Relaxed point defects in Ag2InAlO4 (P-3m1)

Each is one defect in a periodic cell, named by the atoms that it adds and removes. Nearby atoms may have rearranged, and its site needn't be the most stable one. Unless it was free, the lattice is the bulk crystal's, which may come from another functional.

O in place of one Al atom (Ag24Al11In12O49, charge +1), loosely relaxed in r2SCAN:
96
Lattice="9.2129 5.3191 0 0 10.6381 0 0 0 12.5567" pbc="T T T"
In 0 5.32 0.026
In 3.066 5.324 0.01
In 1.536 7.989 0.036
In 4.6 7.99 0.021
In 6.133 10.636 0.01
O 7.684 4.451 1.131
O 0.011 1.766 1.169
O 3.074 1.786 1.155
O 1.54 4.421 1.193
O 4.622 4.436 1.177
O 3.068 7.092 1.214
O 6.15 7.088 1.171
O 7.671 9.75 1.199
O 1.523 9.78 1.201
O 4.595 9.766 1.193
O 6.138 12.425 1.182
O 9.204 12.422 1.204
Ag 3.107 1.804 3.234
Ag 0 1.859 3.248
Ag 7.695 15.079 3.193
Ag 1.542 4.433 3.287
Ag 4.629 4.454 3.264
Ag 3.057 7.081 3.307
Ag 6.114 7.095 3.253
Ag 1.561 9.759 3.3
Ag 4.602 9.763 3.287
Ag 7.66 9.753 3.291
Ag 6.162 12.427 3.279
Ag 9.204 12.392 3.287
O 3.123 1.808 5.298
O 6.069 7.101 5.331
O 9.193 7.471 5.253
O 1.768 9.566 5.33
O 7.624 14.962 5.292
O 1.555 4.463 5.379
O 4.642 4.461 5.36
O 3.064 7.063 5.398
O 4.612 9.765 5.383
O 7.642 9.779 5.379
O 9.191 12.341 5.36
O 6.174 12.428 5.38
O 8.674 5.027 5.813
Al 1.532 2.653 6.26
Al 4.615 2.666 6.254
Al 0.003 5.276 6.289
Al 3.049 5.322 6.291
Al 1.522 7.949 6.309
Al 4.572 8.006 6.278
Al 7.667 7.995 6.251
Al 6.12 10.616 6.288
Al 3.043 10.654 6.281
Al 6.006 5.417 6.363
Al 7.7 13.132 6.39
O 1.82 1.071 7.209
O 3.132 3.589 7.161
O 6.201 3.591 7.169
O 1.536 6.151 7.21
O 4.541 6.222 7.216
O 7.408 6.352 7.22
O 3.09 8.853 7.235
O 6.113 8.867 7.181
O 9.208 8.89 7.226
O 7.642 11.438 7.222
O 4.659 11.554 7.173
O 9.202 13.78 7.312
Ag 7.634 6.242 9.246
Ag 1.543 11.525 9.218
Ag 3.088 3.545 9.252
Ag 0.012 3.561 9.294
Ag 6.155 3.556 9.256
Ag 1.536 6.194 9.297
Ag 4.574 6.225 9.307
Ag 0 8.736 9.307
Ag 3.084 8.874 9.307
Ag 6.129 8.858 9.272
Ag 4.61 11.541 9.26
Ag 7.657 11.481 9.312
O 1.538 0.891 11.319
O 6.147 3.548 11.338
O 3.073 3.563 11.348
O 7.687 6.217 11.332
O 4.607 11.526 11.35
O -0.001 3.562 11.37
O 1.529 6.222 11.387
O 4.591 6.221 11.385
O 0.009 8.864 11.368
O 3.062 8.866 11.387
O 6.134 8.865 11.367
O 7.677 11.518 11.392
In 0.011 0.013 12.512
In 1.539 2.668 12.524
In 4.614 2.671 12.529
In 6.143 5.329 12.514
In 7.679 7.985 12.548
In 3.066 10.645 12.545
In 7.675 13.299 12.547

O in place of one Al atom (Ag24Al11In12O49, charge -1), loosely relaxed in r2SCAN:
96
Lattice="9.2129 5.3191 0 0 10.6381 0 0 0 12.5567" pbc="T T T"
In 0.005 5.304 0.01
In 3.071 5.319 0.045
In 6.143 5.312 0.004
In 7.681 7.976 0.004
In 6.139 10.634 0.044
In 4.623 13.297 0.008
In 4.607 7.975 0.072
O 0.03 1.761 1.115
O 7.702 15.05 1.116
O 3.066 1.776 1.16
O 1.531 4.408 1.188
O 4.62 4.424 1.209
O 3.051 7.091 1.222
O 6.161 7.078 1.215
O 7.687 9.74 1.21
O 1.52 9.759 1.161
O 4.593 9.764 1.221
O 6.162 12.424 1.187
O 9.206 12.414 1.158
Ag 3.103 1.802 3.247
Ag 7.656 4.501 3.181
Ag 9.142 7.095 3.179
Ag 9.205 12.371 3.245
Ag 1.557 4.377 3.282
Ag 4.634 4.457 3.306
Ag 3.035 7.086 3.316
Ag 6.059 7.143 3.311
Ag 1.567 9.735 3.258
Ag 7.672 9.72 3.307
Ag 4.593 9.785 3.316
Ag 6.203 12.424 3.28
O 7.547 4.891 5.238
O 8.749 6.98 5.233
O 3.197 1.859 5.32
O 1.893 9.551 5.258
O 9.206 12.264 5.317
O 1.596 4.342 5.378
O 4.667 4.475 5.403
O 3.049 7.043 5.405
O 5.957 7.205 5.396
O 7.677 9.685 5.403
O 4.642 9.803 5.405
O 6.253 12.412 5.377
O 8.801 5.563 5.594
Al 1.532 7.994 6.241
Al 3.06 10.643 6.241
Al 0.043 5.212 6.266
Al 3.084 5.341 6.315
Al 4.53 8.028 6.313
Al 6.133 10.623 6.315
Al 4.725 13.323 6.267
Al 1.776 2.706 6.427
Al 6.05 5.47 6.388
Al 7.505 7.99 6.389
Al 7.76 13.075 6.422
O 0.062 3.427 7.132
O 6.277 14.198 7.131
O 3.209 3.607 7.221
O 1.53 6.082 7.185
O 4.5 6.223 7.248
O 0.008 8.504 7.181
O 3.092 8.858 7.245
O 6.078 8.956 7.249
O 7.697 11.381 7.22
O 4.714 11.599 7.184
O 1.853 11.703 7.183
O 7.218 6.476 7.375
Ag 0.028 3.474 9.248
Ag 0.029 8.846 9.209
Ag 1.566 11.512 9.21
Ag 6.219 14.196 9.247
Ag 3.144 3.563 9.313
Ag 1.527 6.166 9.279
Ag 4.579 6.226 9.335
Ag 7.636 6.233 9.325
Ag 3.079 8.864 9.318
Ag 6.114 8.881 9.336
Ag 4.637 11.549 9.279
Ag 7.701 11.453 9.312
O 0.018 8.851 11.316
O 1.555 11.515 11.316
O 6.136 3.548 11.351
O 3.096 3.563 11.392
O 1.545 6.191 11.385
O 4.602 6.214 11.427
O 7.679 6.202 11.388
O 3.091 8.852 11.406
O 6.13 8.858 11.427
O 9.207 8.868 11.353
O 4.623 11.519 11.384
O 7.672 11.493 11.392
In 1.547 2.656 12.501
In 1.534 7.973 12.549
In 0.021 10.624 12.489
In 3.075 10.64 12.549
In 7.685 13.29 12.499

O in place of one Al atom (Ag24Al11In12O49, charge -3), loosely relaxed in r2SCAN:
96
Lattice="9.2129 5.3191 0 0 10.6381 0 0 0 12.5567" pbc="T T T"
In 1.538 2.655 0.007
In 0.007 5.315 0.041
In 3.069 5.325 0.04
In 1.533 7.988 0.02
In 4.608 7.983 0.042
In 7.686 7.97 0.015
In 3.07 10.643 0.012
In 6.146 10.633 0.039
In 4.62 13.303 0.037
O 7.66 15.057 0.99
O 0.009 1.743 1.163
O 3.076 1.778 1.184
O 1.541 4.423 1.21
O 4.634 4.452 1.189
O 3.064 7.101 1.213
O 6.15 7.071 1.164
O 7.682 9.741 1.209
O 1.513 9.776 1.166
O 4.602 9.76 1.211
O 6.173 12.423 1.189
O 9.198 12.427 1.166
Ag 7.923 4.592 2.979
Ag 3.104 1.799 3.274
Ag 0.036 1.854 3.301
Ag 1.544 4.443 3.317
Ag 4.651 4.457 3.31
Ag 3.067 7.097 3.323
Ag 6.138 7.078 3.27
Ag 1.607 9.747 3.306
Ag 7.677 9.75 3.32
Ag 4.613 9.756 3.317
Ag 6.177 12.438 3.309
Ag 9.19 12.42 3.27
O 8.398 4.916 4.865
O 3.135 1.819 5.33
O 0.021 2.205 5.31
O 6.061 7.128 5.339
O 1.908 9.56 5.316
O 9.196 12.336 5.338
O 1.56 4.49 5.393
O 4.571 4.451 5.398
O 3.086 7.058 5.405
O 4.659 9.752 5.394
O 7.65 9.787 5.402
O 6.134 12.378 5.396
O 7.285 4.214 5.516
Al 1.524 2.649 6.291
Al 4.59 2.654 6.299
Al 0.01 5.309 6.292
Al 3.052 5.325 6.298
Al 1.53 8.011 6.283
Al 4.598 8.001 6.294
Al 7.698 7.961 6.276
Al 3.048 10.64 6.292
Al 6.132 10.625 6.297
Al 6.079 5.383 6.359
Al 7.7 13.22 6.36
O 1.827 1.061 7.232
O 3.073 3.584 7.195
O 1.549 6.18 7.206
O 4.554 6.207 7.213
O 7.364 6.395 7.242
O 0.004 8.507 7.244
O 6.12 8.899 7.206
O 4.633 11.514 7.194
O 7.649 11.484 7.211
O 0.003 3.621 7.263
O 3.131 8.837 7.266
O 6.026 14.115 7.268
Ag 1.567 0.909 9.235
Ag 7.664 6.236 9.229
Ag 0.018 8.841 9.233
Ag 0.005 3.576 9.318
Ag 3.056 3.551 9.288
Ag 1.53 6.213 9.295
Ag 4.582 6.216 9.29
Ag 3.095 8.858 9.323
Ag 6.141 8.86 9.293
Ag 4.597 11.513 9.287
Ag 7.67 11.498 9.288
Ag 6.086 14.15 9.296
O 7.683 6.234 11.321
O 0.03 8.855 11.324
O 1.563 11.539 11.343
O 0.006 3.554 11.408
O 3.082 3.556 11.406
O 1.536 6.205 11.41
O 4.573 6.228 11.384
O 3.082 8.866 11.413
O 6.141 8.864 11.408
O 4.62 11.526 11.406
O 7.681 11.481 11.383
O 6.117 14.169 11.356
In 0.012 0.009 12.461
In 6.132 5.334 12.474
In 7.686 13.278 12.473

O in place of one Al atom (Ag24Al11In12O49, charge -2, atomic moments summing to 0.9 μB), loosely relaxed in r2SCAN:
96
Lattice="9.2129 5.3191 0 0 10.6381 0 0 0 12.5567" pbc="T T T"
In 1.538 2.652 0.002
In 0.004 5.311 0.044
In 3.065 5.317 0.042
In 1.531 7.979 0.01
In 4.598 7.981 0.043
In 7.679 7.966 0.008
In 3.07 10.641 0
In 6.136 10.633 0.042
In 4.611 13.294 0.028
O 7.67 15.064 1.043
O 0.001 1.736 1.169
O 1.536 4.416 1.214
O 4.627 4.438 1.199
O 3.058 7.095 1.213
O 6.149 7.071 1.176
O 7.675 9.733 1.213
O 1.508 9.768 1.165
O 4.594 9.757 1.213
O 3.068 12.407 1.178
O 6.161 12.422 1.201
O 9.199 12.426 1.178
Ag 7.992 4.62 3.039
Ag 3.113 1.802 3.261
Ag 0.039 1.901 3.275
Ag 1.551 4.45 3.313
Ag 4.648 4.452 3.306
Ag 3.069 7.086 3.317
Ag 6.119 7.087 3.266
Ag 1.667 9.73 3.276
Ag 4.63 9.767 3.312
Ag 7.669 9.754 3.316
Ag 6.178 12.444 3.306
Ag 9.192 12.4 3.267
O 8.452 4.9 4.957
O 3.148 1.83 5.315
O 0.018 2.178 5.289
O 6.056 7.124 5.329
O 1.879 9.58 5.297
O 9.186 12.333 5.33
O 1.562 4.483 5.389
O 4.595 4.464 5.395
O 3.078 7.066 5.399
O 4.651 9.762 5.388
O 7.649 9.784 5.396
O 6.155 12.397 5.393
O 7.321 4.237 5.467
Al 1.531 2.65 6.281
Al 4.6 2.665 6.298
Al 0.011 5.299 6.293
Al 3.046 5.333 6.301
Al 1.525 8.014 6.281
Al 4.587 8.011 6.293
Al 7.694 7.964 6.278
Al 6.131 10.622 6.301
Al 3.051 10.65 6.283
Al 6.046 5.411 6.377
Al 7.699 13.177 6.379
O 1.832 1.067 7.22
O 6.069 3.507 7.248
O 3.087 3.591 7.188
O 1.538 6.183 7.201
O 4.538 6.225 7.22
O 7.365 6.383 7.227
O 6.115 8.894 7.2
O 4.643 11.529 7.186
O 7.651 11.464 7.219
O 9.2 13.833 7.23
O 0.002 3.602 7.251
O 3.115 8.85 7.254
Ag 1.551 0.902 9.224
Ag 7.668 6.218 9.228
Ag 0.003 8.852 9.232
Ag 6.113 3.531 9.3
Ag 0.003 3.556 9.314
Ag 3.062 3.551 9.285
Ag 1.52 6.212 9.294
Ag 4.581 6.22 9.305
Ag 3.079 8.866 9.315
Ag 6.136 8.853 9.294
Ag 4.601 11.517 9.283
Ag 7.672 11.496 9.305
O 7.673 6.221 11.327
O 0.015 8.849 11.33
O 1.555 11.534 11.338
O 0.001 3.548 11.408
O 3.078 3.552 11.402
O 1.531 6.195 11.41
O 4.578 6.219 11.4
O 3.075 8.861 11.407
O 6.133 8.862 11.41
O 4.619 11.522 11.401
O 7.677 11.488 11.402
O 6.123 14.172 11.371
In 6.129 5.328 12.5
In 0.01 10.642 12.454
In 7.679 13.278 12.501

O in place of one In atom (Ag24Al12In11O49, charge +1, atomic moments summing to 1.8 μB), loosely relaxed in r2SCAN:
96
Lattice="9.2129 5.3191 0 0 10.6381 0 0 0 12.5567" pbc="T T T"
In 6.241 5.291 0.019
In 7.727 7.856 0
In 2.963 10.606 0.017
In 1.543 7.983 0.176
In 7.659 13.303 0.182
O 0 1.777 1.245
O 1.543 4.386 1.161
O 4.623 4.401 1.16
O -0.001 7.037 1.236
O 3.118 7.019 1.214
O 6.14 7.072 1.18
O 4.588 9.722 1.156
O 7.667 9.709 1.15
O 6.085 12.341 1.221
O 3.065 12.391 1.18
O 1.612 9.688 1.319
O 7.62 15.022 1.304
Ag 1.534 4.417 3.239
Ag 4.613 4.41 3.241
Ag 9.203 7.118 3.246
Ag 4.595 9.738 3.239
Ag 7.67 9.75 3.239
Ag 3.047 1.762 3.251
Ag 7.662 4.424 3.304
Ag 3.095 7.063 3.288
Ag 6.147 7.087 3.251
Ag 1.575 9.721 3.312
Ag 6.112 12.39 3.287
Ag 9.21 12.405 3.311
O 3.074 1.791 5.35
O 1.54 4.453 5.349
O 9.209 7.105 5.331
O 4.609 4.442 5.357
O 7.677 4.443 5.376
O 3.066 7.105 5.388
O 6.131 7.11 5.354
O 1.539 9.761 5.373
O 4.594 9.764 5.357
O 7.669 9.776 5.359
O 6.144 12.425 5.379
O 9.212 12.418 5.393
Al 1.534 2.68 6.247
Al 7.673 8.002 6.247
Al 4.608 2.675 6.276
Al 3.073 5.333 6.277
Al 6.135 5.333 6.268
Al 9.211 5.336 6.253
Al 1.54 7.984 6.295
Al 4.606 7.993 6.274
Al 6.14 10.648 6.277
Al 9.208 10.647 6.283
Al 3.079 10.652 6.267
Al 7.674 13.307 6.294
O 1.53 0.906 7.143
O 7.684 6.233 7.143
O 0.003 3.554 7.155
O 3.071 3.557 7.174
O 6.144 3.562 7.193
O 1.535 6.205 7.203
O 4.615 6.214 7.184
O 0.005 8.884 7.166
O 3.071 8.883 7.198
O 6.138 8.88 7.172
O 4.602 11.539 7.18
O 7.676 11.537 7.204
Ag 1.591 0.936 9.212
Ag 7.633 6.251 9.213
Ag 3.061 3.553 9.279
Ag 4.613 6.195 9.292
Ag 1.52 6.251 9.317
Ag 3.057 8.858 9.309
Ag 6.145 8.871 9.277
Ag 9.212 8.871 9.261
Ag 0 8.993 9.26
Ag 4.6 11.515 9.292
Ag 7.687 11.571 9.317
Ag 6.158 14.18 9.309
O 7.573 6.218 11.217
O 1.626 11.541 11.219
O 9.206 8.841 11.339
O 3.022 3.512 11.355
O 4.622 6.148 11.37
O 1.5 6.288 11.412
O 3.001 8.815 11.395
O 6.172 8.827 11.352
O 4.577 11.471 11.374
O 7.702 11.612 11.413
O 6.19 14.131 11.399
O 9.202 14.389 11.398
O 9.203 15.607 12.012
In 3.071 5.281 12.537
In 4.616 7.945 12.53
In 6.135 10.596 12.533
In 9.208 10.592 12.544
In 4.586 13.266 12.529
In 1.471 2.538 12.552

O in place of one In atom (Ag24Al12In11O49, charge -1), loosely relaxed in r2SCAN:
96
Lattice="9.2129 5.3191 0 0 10.6381 0 0 0 12.5567" pbc="T T T"
In 7.754 7.869 0.104
In 1.491 8.084 0.102
In 6.179 5.259 0.175
In 7.653 13.343 0.172
O 1.534 4.413 1.138
O 4.596 9.74 1.137
O 0.035 1.752 1.213
O 4.551 4.397 1.21
O 0.005 7.062 1.196
O 3.074 7.094 1.176
O 6.127 7.094 1.201
O 7.691 9.739 1.173
O 1.546 9.777 1.21
O 3.089 12.411 1.176
O 6.094 12.362 1.21
O 7.631 15.031 1.327
Ag 0 1.771 3.242
Ag 1.52 4.422 3.236
Ag 1.533 9.748 3.24
Ag 4.589 9.739 3.235
Ag 3.062 12.403 3.249
Ag 4.579 4.408 3.292
Ag 3.075 7.082 3.265
Ag 6.141 7.086 3.291
Ag 7.672 9.754 3.264
Ag 6.11 12.394 3.292
Ag 9.21 12.408 3.288
Ag 7.646 15.047 3.334
O 9.19 7.1 5.348
O 1.528 9.732 5.346
O 3.071 1.775 5.361
O 1.527 4.431 5.364
O 4.602 4.431 5.4
O 7.658 4.424 5.41
O 3.065 7.075 5.381
O 6.117 7.096 5.39
O 4.599 9.749 5.363
O 7.658 9.757 5.38
O 6.136 12.412 5.4
O 9.201 12.391 5.388
Al 1.523 2.658 6.248
Al 9.208 5.319 6.238
Al 3.061 10.631 6.247
Al 4.593 2.654 6.293
Al 3.059 5.31 6.288
Al 6.124 5.316 6.294
Al 1.531 7.969 6.264
Al 4.595 7.978 6.283
Al 7.665 7.984 6.265
Al 6.127 10.635 6.288
Al 9.204 10.633 6.281
Al 7.664 13.288 6.294
O 1.511 0.874 7.124
O 3.052 3.537 7.185
O 6.128 3.54 7.217
O 1.529 6.194 7.194
O 4.596 6.203 7.207
O 7.669 6.22 7.157
O 0.006 8.854 7.156
O 3.062 8.862 7.17
O 6.127 8.869 7.197
O 9.204 8.862 7.171
O 4.587 11.516 7.183
O 7.668 11.52 7.207
Ag 7.712 6.177 9.232
Ag 1.608 11.561 9.191
Ag 9.21 14.216 9.231
Ag 3.055 3.556 9.294
Ag 1.53 6.243 9.304
Ag 4.641 6.184 9.318
Ag 6.175 8.834 9.307
Ag 9.21 8.847 9.276
Ag 3.059 8.864 9.276
Ag 4.611 11.501 9.292
Ag 7.677 11.555 9.318
Ag 6.131 14.175 9.334
O 1.885 11.717 11.155
O 7.813 5.902 11.319
O 9.03 14.429 11.317
O 3.063 3.617 11.37
O 4.719 6.169 11.411
O 1.508 6.335 11.394
O 3.036 8.83 11.357
O 6.248 8.756 11.397
O 9.173 8.832 11.356
O 4.675 11.465 11.367
O 7.714 11.618 11.41
O 6.152 14.179 11.43
O 9.053 15.853 11.703
In 1.501 2.563 12.542
In 0.014 5.302 12.527
In 3.067 5.343 12.55
In 4.606 7.974 12.528
In 2.981 10.642 12.539
In 6.167 10.606 12.549
In 4.576 13.267 12.516

O in place of one In atom (Ag24Al12In11O49, charge -3), loosely relaxed in r2SCAN:
96
Lattice="9.2129 5.3191 0 0 10.6381 0 0 0 12.5567" pbc="T T T"
In 1.47 2.536 0.004
In 3.055 5.324 0.032
In 4.608 7.986 0
In 2.96 10.641 0
In 6.144 10.664 0.032
In 7.761 13.427 0.006
In 6.249 5.313 0.113
In 7.747 7.919 0.126
O 1.538 4.415 1.17
O 4.594 4.445 1.211
O 0.017 7.073 1.192
O 3.048 7.119 1.18
O 6.114 7.119 1.224
O 1.563 9.752 1.24
O 4.587 9.773 1.181
O 7.675 9.784 1.217
O 3.107 12.426 1.192
O 6.165 12.437 1.17
O 0.049 1.927 1.373
O 7.587 14.976 1.363
Ag 1.556 9.74 3.249
Ag 0.063 1.818 3.335
Ag 1.551 4.423 3.25
Ag 4.614 4.413 3.28
Ag 0.021 7.082 3.262
Ag 3.072 7.096 3.256
Ag 6.156 7.082 3.289
Ag 4.605 9.746 3.258
Ag 7.7 9.754 3.286
Ag 3.089 12.397 3.263
Ag 6.157 12.4 3.252
Ag 7.665 14.995 3.33
O 0.061 1.771 5.392
O 1.571 4.414 5.388
O 4.631 4.41 5.395
O 0.028 7.045 5.385
O 3.094 7.062 5.384
O 6.138 7.084 5.385
O 1.567 9.723 5.364
O 4.637 9.73 5.385
O 7.7 9.726 5.398
O 3.118 12.394 5.386
O 6.166 12.374 5.387
O 7.698 15.002 5.389
Al 0.047 10.601 6.241
Al 1.572 2.639 6.286
Al 0.033 5.294 6.297
Al 3.096 5.296 6.297
Al 6.158 5.281 6.266
Al 1.562 7.948 6.277
Al 4.63 7.954 6.295
Al 7.708 7.968 6.267
Al 3.102 10.613 6.278
Al 6.165 10.613 6.299
Al 4.636 13.265 6.296
Al 7.703 13.26 6.284
O 7.724 6.167 7.046
O 0.03 3.53 7.195
O 3.096 3.52 7.199
O 1.566 6.181 7.198
O 4.631 6.179 7.205
O 0.039 8.838 7.161
O 3.099 8.838 7.177
O 6.17 8.84 7.207
O 1.572 11.488 7.163
O 4.634 11.495 7.2
O 7.703 11.501 7.199
O 6.16 14.151 7.194
Ag 7.699 6.185 9.053
Ag 0.004 3.511 9.32
Ag 3.075 3.527 9.324
Ag 1.551 6.202 9.319
Ag 0.023 8.834 9.258
Ag 3.088 8.855 9.289
Ag 1.572 11.516 9.26
Ag 4.618 11.511 9.321
Ag 7.695 11.528 9.324
Ag 6.171 14.196 9.321
Ag 4.626 6.177 9.352
Ag 6.179 8.856 9.355
O 7.172 6.49 10.907
O 0.016 8.741 11.25
O 1.674 11.586 11.25
O 3.048 3.554 11.401
O 6.138 3.586 11.398
O 1.553 6.227 11.39
O 4.613 6.172 11.45
O 3.111 8.856 11.353
O 9.185 8.868 11.396
O 4.613 11.519 11.395
O 7.672 11.555 11.402
O 6.187 8.888 11.454
O 8.18 5.957 11.895
In 4.609 2.673 12.554
In 0.01 5.328 12.554
In 1.484 8.097 12.553

O in place of one In atom (Ag24Al12In11O49, charge -2, atomic moments summing to 0.9 μB), loosely relaxed in r2SCAN:
96
Lattice="9.2129 5.3191 0 0 10.6381 0 0 0 12.5567" pbc="T T T"
In 3.043 5.348 0.007
In 6.113 10.664 0.008
In 6.18 5.309 0.184
In 7.716 7.966 0.187
O 3.078 1.788 1.183
O 1.519 4.431 1.16
O 4.541 4.434 1.225
O 3.041 7.125 1.168
O 6.111 7.121 1.23
O 1.557 9.75 1.245
O 4.573 9.779 1.169
O 7.653 9.825 1.226
O 6.146 12.444 1.16
O 9.212 12.414 1.182
O 0.036 1.931 1.347
O 7.573 14.984 1.341
Ag 1.541 4.421 3.247
Ag 6.155 12.411 3.247
Ag 0.045 1.798 3.33
Ag 4.597 4.412 3.295
Ag 0.02 7.086 3.258
Ag 3.074 7.094 3.252
Ag 6.154 7.084 3.306
Ag 1.559 9.738 3.258
Ag 4.607 9.748 3.253
Ag 7.691 9.77 3.296
Ag 3.086 12.396 3.259
Ag 7.677 15.021 3.327
O 0.05 1.763 5.394
O 1.569 4.407 5.378
O 4.636 4.41 5.396
O 0.031 7.047 5.376
O 3.104 7.056 5.378
O 6.152 7.078 5.396
O 1.573 9.72 5.361
O 4.647 9.727 5.379
O 7.704 9.723 5.398
O 3.117 12.392 5.376
O 6.172 12.38 5.378
O 7.702 15.018 5.392
Al 0.051 10.598 6.245
Al 1.575 2.638 6.282
Al 0.037 5.292 6.292
Al 3.099 5.292 6.293
Al 6.159 5.281 6.276
Al 1.57 7.945 6.267
Al 4.635 7.952 6.294
Al 7.711 7.969 6.277
Al 3.109 10.61 6.268
Al 6.171 10.612 6.294
Al 4.64 13.265 6.292
Al 7.707 13.259 6.281
O 7.722 6.169 7.083
O 0.034 3.524 7.199
O 3.099 3.517 7.196
O 1.568 6.177 7.19
O 4.635 6.179 7.21
O 0.043 8.834 7.154
O 3.103 8.837 7.17
O 6.171 8.84 7.212
O 1.575 11.488 7.155
O 4.64 11.497 7.191
O 7.708 11.501 7.196
O 6.169 14.152 7.197
Ag 7.766 6.148 9.106
Ag 0.027 8.818 9.24
Ag 1.588 11.522 9.241
Ag 0.004 3.527 9.321
Ag 3.076 3.535 9.314
Ag 1.551 6.201 9.306
Ag 4.641 6.18 9.343
Ag 6.182 8.846 9.345
Ag 3.089 8.854 9.275
Ag 4.618 11.513 9.306
Ag 7.689 11.524 9.314
Ag 6.158 14.189 9.32
O 7.416 6.365 11.056
O 1.65 0.979 11.238
O 9.201 14.057 11.237
O 3.088 8.867 11.339
O 3.046 3.576 11.392
O 6.128 3.628 11.408
O 1.538 6.241 11.378
O 4.664 6.185 11.443
O 6.201 8.842 11.444
O 9.145 8.852 11.409
O 4.587 11.521 11.379
O 7.648 11.549 11.392
O 8.353 5.833 11.994
In 1.472 2.57 12.548
In 4.591 2.667 12.543
In 1.47 8.111 12.545
In 2.933 10.644 12.546
In 9.208 10.665 12.542
In 7.733 13.415 12.546
In 4.586 8.003 12.55

Ag in place of one O atom (Ag25Al12In12O47, charge +1), loosely relaxed in r2SCAN:
96
Lattice="9.2129 5.3191 0 0 10.6381 0 0 0 12.5567" pbc="T T T"
In 3.111 5.3 0.025
In 4.671 7.955 0.006
In 6.196 10.599 0.004
In 7.716 13.276 0.026
In 7.819 7.9 0.302
O 1.559 4.326 1.124
O 1.54 9.767 1.102
O 3.061 12.403 1.106
O 7.786 15.11 1.12
O 4.645 4.386 1.18
O 0.063 7.087 1.18
O 3.095 7.08 1.19
O 4.633 9.739 1.199
O 6.166 12.401 1.19
O 6.135 7.028 1.254
O 7.729 9.796 1.253
Ag 0.78 1.304 1.945
Ag 1.468 4.334 3.236
Ag 7.732 4.548 3.234
Ag 1.583 9.633 3.24
Ag 3.185 12.429 3.241
Ag 4.571 4.413 3.262
Ag 2.967 7.036 3.27
Ag 5.804 7.024 3.32
Ag 0.005 7.134 3.261
Ag 4.594 9.757 3.286
Ag 7.549 10.103 3.319
Ag 6.13 12.541 3.269
Ag 8.354 7.626 3.574
O 3.068 1.779 5.333
O 1.48 4.428 5.346
O 7.65 4.477 5.345
O 1.526 9.745 5.332
O 4.572 4.454 5.35
O 3.028 7.089 5.358
O 6.083 7.114 5.412
O 4.594 9.755 5.382
O 7.625 9.789 5.41
O 6.119 12.447 5.357
O 9.175 12.424 5.351
O 9.184 7.105 5.465
Al 9.186 5.335 6.249
Al 3.055 10.643 6.245
Al 1.504 2.669 6.251
Al 4.581 2.675 6.254
Al 3.028 5.328 6.258
Al 6.104 5.335 6.287
Al 1.506 7.987 6.254
Al 4.571 7.988 6.308
Al 6.113 10.658 6.308
Al 9.176 10.657 6.286
Al 7.645 13.325 6.256
Al 7.634 7.998 6.392
O 3.035 3.549 7.135
O 1.542 11.517 7.129
O 9.188 14.208 7.133
O 6.113 3.573 7.161
O 1.495 6.212 7.161
O 4.55 6.206 7.189
O 7.62 6.211 7.207
O 3.04 8.866 7.165
O 6.108 8.882 7.248
O 9.175 8.906 7.207
O 4.587 11.546 7.165
O 7.645 11.569 7.188
Ag 3.104 3.562 9.214
Ag 0.002 8.826 9.211
Ag 1.58 11.499 9.188
Ag 6.159 3.556 9.265
Ag 1.535 6.185 9.264
Ag 4.588 6.2 9.292
Ag 7.643 6.234 9.296
Ag 3.087 8.849 9.261
Ag 9.17 8.88 9.298
Ag 4.629 11.518 9.26
Ag 7.672 11.543 9.292
Ag 6.169 8.849 9.384
O 3.181 3.564 11.294
O 0.042 8.759 11.29
O 1.62 11.481 11.26
O 1.579 6.151 11.361
O 4.632 6.185 11.385
O 7.682 6.272 11.383
O 3.135 8.828 11.353
O 9.163 8.832 11.386
O 4.673 11.493 11.353
O 7.711 11.517 11.385
O 6.213 14.178 11.362
O 6.29 8.782 11.499
In 1.608 2.675 12.283
In 0.024 10.569 12.269
In 0.031 5.304 12.548
In 6.174 5.305 12.547
In 1.589 7.939 12.514
In 3.141 10.601 12.513
In 4.668 13.275 12.515
